Computed properties of Zr4FeAg (P4/mcc)

The starting structure is a guess, made by putting other elements into a known structure and scaling its cell.

Our DFT code relaxed the cell in r2SCAN, with our DFT code's soft PAW datasets, plane waves to 500 eV, Gaussian smearing of 0.1 eV. That geometry also served for the hybrid HSE06 (our DFT code). A copy was also relaxed with PBEsol (our DFT code) and the machine-learned potential PET-OMat-S.

Computing times, on virtual CPUs of a shared AMD EPYC server
Method | k-points | One run
r2SCAN (our DFT code) | 5×5×6 | 57 s on 1 CPU
r2SCAN (VASP) | 5×5×6 | not given
PBEsol (our DFT code) | 5×5×6 | 29 s on 1 CPU
TASK (VASP) | 5×5×6 | not given
r2SCAN (our DFT code, second run) | 5×5×6 | 41 s on 1 CPU
HSE06 (our DFT code) | 5×5×6 | 47 s on 8 CPUs
PET-OMat-S | n/a | under 1 s on 1 CPU
One run is the wall time to compute the 12-atom cell from scratch, at fixed geometry with those k-points, plus any analysis of its bands, orbitals and charges, which differs between methods.

The properties listed below are for a state with no moment on Fe. HSE06 tends to make a metal's bands too wide and its moments too large, so a GGA is often nearer to measurement. The density of states is a broadened average over interpolated bands, and can be 20% or more from the value at the Fermi level itself.

The crystal is tetragonal (P4/mcc). Its primitive cell in extended XYZ format, in Å:
12
Lattice="6.5452 0 0 0 6.5452 0 0 0 5.6373" pbc="T T T"
Fe 0 0 1.409
Fe 0 0 4.228
Zr 0.953 2.045 0
Zr 5.593 4.5 0
Zr 4.5 0.953 0
Zr 2.045 5.593 0
Zr 0.953 4.5 2.819
Zr 5.593 2.045 2.819
Zr 4.5 5.593 2.819
Zr 2.045 0.953 2.819
Ag 3.273 3.273 1.409
Ag 3.273 3.273 4.228

At 0 K, PBEsol finds no imaginary vibration at the zone centre.

Property | Method and value
Formation energy (eV/atom) | r2SCAN gives −0.012, PBEsol gives −0.132, PET-OMat-S gives −0.120
Volume per atom (Å³) | r2SCAN gives 20.13, PBEsol gives 19.30, PET-OMat-S gives 20.20
Bulk modulus (GPa) | PBEsol gives 110, PET-OMat-S gives 97
Density of states within 0.4 eV of E_F (states/eV per atom) | r2SCAN gives 1.07, HSE06 gives 0.79, PBEsol gives 1.22
Shear modulus (GPa) | PBEsol gives 23, PET-OMat-S gives 25
Debye temperature from elasticity (K) | PBEsol gives 221, PET-OMat-S gives 230

It has no band gap in r2SCAN, and the states at the Fermi level are mainly Zr d. It has none in HSE06 either.